Relaxed structures: Pmmn Cu3Sn(100) on P63/mmc Zr(0001)

2 cells of Cu3Sn(100) on 6 of Zr(0001), with [010] along [1-100]; the film is strained by +2.7% and +2.1% in the plane and −1.9% along its normal. The learned potential PET-MAD placed the film on the substrate, for up to three pairs of terminations. DFT then relaxed up to 6 Å on each side of the interface, with the rest of the substrate held and the rest of the film rigid, and the same atoms of each slab alone.

The strained slab of Pmmn Cu3Sn(100) alone (36 Cu and 12 Sn atoms), relaxed in r2SCAN+rVV10:
48
Lattice="0 5.6055 0 -9.709 0 0 0 0 24" pbc="T T F"
Sn -6.755 2.374 6.54
Sn -1.9 2.374 6.54
Cu -9.17 1.085 6.851
Cu -4.315 1.086 6.851
Cu -9.17 3.663 6.852
Cu -4.315 3.663 6.851
Cu -7.109 5.176 6.885
Cu -2.252 5.177 6.884
Sn -5.239 5.177 8.83
Sn -0.384 5.176 8.832
Cu -7.648 1.05 8.871
Cu -2.793 1.05 8.871
Cu -5.12 2.374 8.893
Cu -0.265 2.374 8.894
Cu -7.647 3.697 8.871
Cu -2.793 3.697 8.871
Cu -9.177 1.03 10.943
Cu -4.323 1.03 10.943
Cu -9.175 3.717 10.944
Cu -4.322 3.717 10.943
Cu -7.056 5.176 10.923
Cu -2.202 5.176 10.923
Sn -6.764 2.373 11.023
Sn -1.91 2.373 11.023
Sn -5.26 5.175 12.997
Sn -0.405 5.175 12.997
Cu -7.707 0.936 13.055
Cu -2.853 0.936 13.055
Cu -5.015 2.374 13.078
Cu -0.16 2.374 13.078
Cu -7.704 3.81 13.056
Cu -2.85 3.81 13.056
Cu -9.245 0.899 15.126
Cu -4.39 0.899 15.126
Cu -9.242 3.847 15.127
Cu -4.388 3.847 15.127
Cu -6.912 5.179 15.103
Cu -2.058 5.179 15.103
Sn -6.824 2.374 15.165
Sn -1.97 2.374 15.165
Cu -7.716 0.852 17.144
Cu -2.862 0.852 17.144
Cu -4.941 2.375 17.109
Cu -0.087 2.375 17.109
Cu -7.713 3.899 17.146
Cu -2.859 3.899 17.146
Sn -5.274 5.178 17.453
Sn -0.42 5.178 17.453
